Relaxed crystal structures

Rb2PdSe2 (Immm), relaxed in r2SCAN+rVV10:
{"group": "Immm", "cell": {"a": 10.035, "b": 7.588, "c": 3.786}, "sites": [["Rb", "4f", 0.3053, 0, 0.5], ["Pd", "2a", 0, 0, 0], ["Se", "4h", 0, 0.2148, 0.5]]}

Na2PbSe2 (P-3m1), relaxed in r2SCAN+rVV10:
{"group": "P-3m1", "cell": {"a": 4.595, "c": 7.345}, "sites": [["Na", "2d", "1/3", "2/3", 0.6362], ["Pb", "1a", 0, 0, 0], ["Se", "2d", "1/3", "2/3", 0.2319]]}

Li2PbSe2 (P-3m1), relaxed in r2SCAN+rVV10:
{"group": "P-3m1", "cell": {"a": 4.282, "c": 7.103}, "sites": [["Li", "2d", "1/3", "2/3", 0.6259], ["Pb", "1a", 0, 0, 0], ["Se", "2d", "1/3", "2/3", 0.2615]]}

Li2PbSe2 (P-3m1), relaxed in r2SCAN:
{"group": "P-3m1", "cell": {"a": 4.306, "c": 7.131}, "sites": [["Li", "2d", "1/3", "2/3", 0.6262], ["Pb", "1a", 0, 0, 0], ["Se", "2d", "1/3", "2/3", 0.2613]]}

Sc2Se2S (R-3m), relaxed in r2SCAN+rVV10:
{"group": "R-3m", "cell": {"a": 3.788, "c": 27.66}, "sites": [["Sc", "6c", 0, 0, 0.3934], ["S", "3a", 0, 0, 0], ["Se", "6c", 0, 0, 0.2232]]}

Sc2Se2S (Immm), relaxed in r2SCAN+rVV10:
{"group": "Immm", "cell": {"a": 3.718, "b": 11.404, "c": 5.38}, "sites": [["Sc", "4g", 0, 0.342, 0], ["S", "2c", 0, 0, 0.5], ["Se", "4h", 0, 0.3261, 0.5]]}

Y2Se2S (Immm), relaxed in r2SCAN+rVV10:
{"group": "Immm", "cell": {"a": 3.971, "b": 12.22, "c": 5.657}, "sites": [["Y", "4g", 0, 0.3433, 0], ["S", "2c", 0, 0, 0.5], ["Se", "4h", 0, 0.3223, 0.5]]}

Y2Se2S (Cmcm), relaxed in r2SCAN+rVV10:
{"group": "Cmcm", "cell": {"a": 3.955, "b": 13.018, "c": 9.497}, "sites": [["Y", "4a", 0, 0, 0], ["Y", "4c", 0, 0.738, 0.25], ["S", "4c", 0, 0.0953, 0.25], ["Se", "8f", 0, 0.3518, 0.0669]]}

Ba2Se2S (I41md), relaxed in r2SCAN+rVV10:
{"group": "I4_1md", "cell": {"a": 5.974, "c": 16.703}, "sites": [["Ba", "4a", 0, 0, 0], ["Ba", "4a", 0, 0, 0.3932], ["S", "4a", 0, 0, 0.1941], ["Se", "8b", 0, 0.2991, 0.8279]]}

Ba2S3 (I41md), relaxed in r2SCAN+rVV10:
{"group": "I4_1md", "cell": {"a": 5.949, "c": 16.089}, "sites": [["Ba", "4a", 0, 0, 0], ["Ba", "4a", 0, 0, 0.4003], ["S", "4a", 0, 0, 0.1978], ["S", "8b", 0, 0.3226, 0.8376]]}

Sr2Se2S (I41md), relaxed in r2SCAN+rVV10:
{"group": "I4_1md", "cell": {"a": 5.749, "c": 15.787}, "sites": [["Sr", "4a", 0, 0, 0], ["Sr", "4a", 0, 0, 0.3947], ["S", "4a", 0, 0, 0.1951], ["Se", "8b", 0, 0.2911, 0.8283]]}
